Relaxed surfaces of IrAsSe (P213)

Miller indices refer to the conventional cell with roughly a = 6.0 Å. A slab's termination, or an adsorbate's site, needn't be the most stable one. Unless it was free, the lattice is the bulk crystal's, which may come from another functional.

A (100) slab (8 As, 8 Ir and 8 Se atoms), relaxed in r2SCAN:
24
Lattice="5.9723 0 0 0 5.9723 0 0 0 24.7031" pbc="T T F"
Se 2.303 2.239 7.169
As 0.8 5.166 7.193
Ir 0.059 3.053 8.011
Ir 2.93 5.971 8.012
Se 5.296 0.699 8.49
As 3.72 3.701 8.556
As 2.273 0.735 10.154
Se 0.706 3.702 10.171
Ir 3.027 2.966 10.822
Ir 0.03 0.039 10.875
As 5.262 2.28 11.574
Se 3.691 5.282 11.551
As 0.711 5.266 13.129
Se 2.281 2.296 13.152
Ir 5.942 3.025 13.828
Ir 2.945 5.952 13.881
Se 5.266 0.716 14.532
As 3.699 3.722 14.549
As 2.252 0.715 16.147
Se 0.676 3.685 16.213
Ir 5.913 0.067 16.692
Ir 3.042 2.985 16.691
As 5.172 2.18 17.51
Se 3.669 5.225 17.534

A (201) slab (16 As, 16 Ir and 16 Se atoms), relaxed in r2SCAN:
48
Lattice="5.9723 0 0 0 13.3546 0 0 0 24.4278" pbc="T T F"
As 3.183 1.732 7.166
As 2.18 11.562 7.258
Ir 3.088 3.952 7.777
Se 3.689 9.71 7.81
Ir 0.009 10.659 7.793
Se 2.239 6.302 7.865
Se 5.418 4.289 8.316
Se 0.699 0.986 8.465
Ir 3.033 13.347 8.8
Ir 5.971 6.672 8.973
As 5.286 12.414 9.208
As 0.756 8.988 9.315
As 3.675 6.984 9.781
As 2.33 3.623 9.954
Ir 0.085 2.68 10.223
Ir 2.972 9.307 10.242
Se 3.746 1.707 10.523
Se 2.333 11.711 10.614
Se 0.683 6.28 11.233
Se 5.281 9.662 11.157
Ir 3.018 5.334 11.516
Ir 0.013 12.064 11.537
As 5.262 4.364 11.847
As 0.748 1.022 11.913
As 3.734 12.332 12.514
As 2.276 8.991 12.581
Ir 3 1.29 12.891
Ir 0.032 8.021 12.911
Se 3.669 7.074 13.195
Se 2.295 3.692 13.271
Se 5.319 1.644 13.814
Se 0.76 11.648 13.904
Ir 5.958 4.047 14.186
Ir 3.071 10.674 14.205
As 5.316 9.731 14.473
As 0.689 6.371 14.647
As 3.743 4.367 15.113
As 2.3 0.94 15.22
Ir 2.985 6.683 15.454
Ir 0.047 0.008 15.628
Se 3.685 12.369 15.963
Se 2.432 9.066 16.112
Ir 2.996 2.696 16.635
Se 0.703 3.644 16.618
Se 5.225 7.053 16.563
Ir 0.102 9.403 16.651
As 5.167 1.792 17.17
As 0.197 11.623 17.262

A (111) slab (12 As, 12 Ir and 12 Se atoms), relaxed in r2SCAN with the first 17 atoms held:
36
Lattice="8.4462 0 0 4.2231 7.3146 0 0 0 25.1269" pbc="T T F"
Ir 2.154 1.195 10.539
Ir 6.335 1.268 10.539
Ir 4.181 4.852 10.539
Ir 8.446 4.876 10.608
Se 0 0 11.071
As 7.342 3.076 11.869
As 10.558 4.82 11.869
As 7.439 6.733 11.869
Se 5.211 0.57 12.684
Se 2.112 2.517 12.684
Se 5.347 4.228 12.684
As 0 0 13.514
Ir 8.404 2.414 13.987
Ir 6.335 6.144 13.987
Ir 10.6 6.071 13.987
Ir 4.223 2.438 14.056
Se 8.446 4.876 14.519
Ir 0 0 7.386
As 7.432 1.819 8.397
As 11.602 5.527 8.397
As 6.305 7.284 8.397
Se 9.415 3.041 9.181
Se 6.373 4.955 9.181
Se 9.551 6.633 9.181
As 4.223 2.438 10.19
As 3.077 0.665 15.274
As 6.332 2.332 15.274
As 3.261 4.318 15.274
Se 6.318 0.034 16.202
Se 1.093 1.826 16.202
Se 5.258 5.455 16.202
As 8.446 4.876 16.981
Ir 4.226 0.025 17.238
Ir 2.132 3.643 17.238
Ir 6.312 3.647 17.238
Se 4.223 2.438 17.969

A (210) slab (32 As, 32 Ir and 32 Se atoms), relaxed in r2SCAN with the first 44 atoms held:
96
Lattice="11.9447 0 0 0 13.3546 0 0 0 25.0304" pbc="T T F"
As 3.698 1.017 10.8
As 9.671 1.017 10.8
Se 5.274 7.7 10.781
Se 11.246 7.7 10.781
Se 3.685 4.405 10.867
Se 9.657 4.405 10.867
As 5.26 11.063 10.861
As 11.232 11.063 10.861
Ir 3.016 12.032 11.14
Ir 8.988 12.032 11.14
Ir 0.03 5.328 11.22
Ir 6.002 5.328 11.22
As 2.274 6.297 11.498
As 8.246 6.297 11.498
Se 0.698 12.956 11.492
Se 6.671 12.956 11.492
As 0.712 2.989 11.56
As 6.685 2.989 11.56
Se 2.288 9.661 11.578
Se 8.26 9.661 11.578
Ir 2.956 2.631 12.502
Ir 8.929 2.631 12.502
Ir 5.942 9.388 12.529
Ir 11.915 9.388 12.529
Se 5.274 2.359 13.452
Se 11.246 2.359 13.452
As 5.26 5.722 13.532
As 11.232 5.722 13.532
As 3.698 9.03 13.471
As 9.671 9.03 13.471
Se 3.685 12.417 13.538
Se 9.657 12.417 13.538
Ir 3.016 6.691 13.811
Ir 8.988 6.691 13.811
Ir 0.03 13.341 13.891
Ir 6.002 13.341 13.891
As 2.274 0.956 14.169
As 8.246 0.956 14.169
Se 2.288 4.319 14.249
Se 8.26 4.319 14.249
Se 0.698 7.614 14.163
Se 6.671 7.614 14.163
As 0.712 11.002 14.23
As 6.685 11.002 14.23
Ir 6.204 6.614 7.517
Ir 2.589 13.242 7.554
Se 0.019 13.078 7.781
Se 5.098 13.042 7.925
As 8.771 6.355 8.012
As 5.113 2.974 8.11
As 3.825 6.339 8.108
Se 3.711 9.717 8.051
Se 9.662 9.816 8.12
As 11.157 3.072 8.215
Ir 8.969 3.992 8.645
Ir 3.054 4.095 8.605
Ir 0.012 10.657 8.632
Ir 5.914 10.74 8.594
Se 0.645 5.003 8.776
Se 8.236 1.591 8.867
Se 6.627 4.751 8.899
As 0.75 8.382 8.915
As 6.696 8.442 8.945
As 8.183 11.6 8.877
Se 2.239 1.726 8.975
As 2.266 11.436 8.958
Ir 5.91 1.382 9.817
Ir 2.982 7.953 9.781
Ir 8.882 7.987 9.81
Ir 11.935 1.409 9.854
Ir 5.958 4.05 15.247
Ir 11.873 4.051 15.223
Ir 2.921 10.625 15.196
Ir 8.944 10.625 15.187
As 5.181 0.524 16.079
As 11.232 0.586 16.08
As 9.673 3.64 16.073
Se 9.601 7.278 16.146
Se 11.211 10.343 16.071
As 3.735 3.591 16.156
Se 5.221 10.391 16.156
Se 3.624 7.005 16.262
Ir 2.953 1.253 16.413
Ir 8.97 1.361 16.426
Ir 0.019 8.015 16.418
Ir 6.007 7.955 16.379
As 2.213 8.928 16.812
Se 0.76 2.319 16.922
As 6.783 5.689 16.904
As 8.053 9.078 16.885
Se 6.687 2.217 16.955
As 11.726 5.67 17.044
Se 2.077 12.303 17.159
Se 8.932 12.327 17.236
Ir 9.15 5.426 17.522
Ir 11.534 12.157 17.501
